Relaxed surfaces of GdNbO4 (I41/amd)

Miller indices refer to the conventional cell with roughly a = 7.4 Å, c = 6.5 Å. A slab's termination, or an adsorbate's site, needn't be the most stable one. Unless it was free, the lattice is the bulk crystal's, which may come from another functional.

A (101) slab (6 Gd, 6 Nb and 24 O atoms), relaxed in r2SCAN:
36
Lattice="6.1759 0 0 -1.8175 5.9024 0 0 0 28.9866" pbc="T T F"
O 3.191 2.63 7.912
O -1.213 5.03 7.912
Gd 1.593 1.104 8.068
O 1.637 5.632 8.46
O -0.084 2.342 8.813
Nb 4.589 3.452 8.766
O 1.849 0.915 10.303
Nb 1.55 5.696 10.253
O 4.416 3.58 10.624
O 4.894 0.416 11.079
O 1.404 4.054 11.079
Gd 0.207 2.128 11.417
Gd 3.385 4.341 12.605
O 0.592 0.11 13.024
O 2.248 2.353 13.024
O -0.886 2.934 13.25
O 1.753 5.546 13.762
Nb 2.095 0.734 13.882
Nb 5.176 3.019 15.106
O 3.7 4.108 15.224
O 1.981 0.818 15.737
O 5.022 1.399 15.963
O 0.502 3.642 15.963
Gd 2.068 5.313 16.383
Gd 0.888 1.625 17.57
O 2.376 3.336 17.908
O 4.049 5.601 17.908
O 2.854 0.173 18.364
O -0.755 2.838 18.685
Nb 3.903 3.959 18.734
Nb 2.681 0.3 20.221
O 1.178 1.41 20.175
O 3.816 4.023 20.527
Gd -0.499 2.648 20.919
O 4.079 1.122 21.075
O 0.49 4.625 21.075
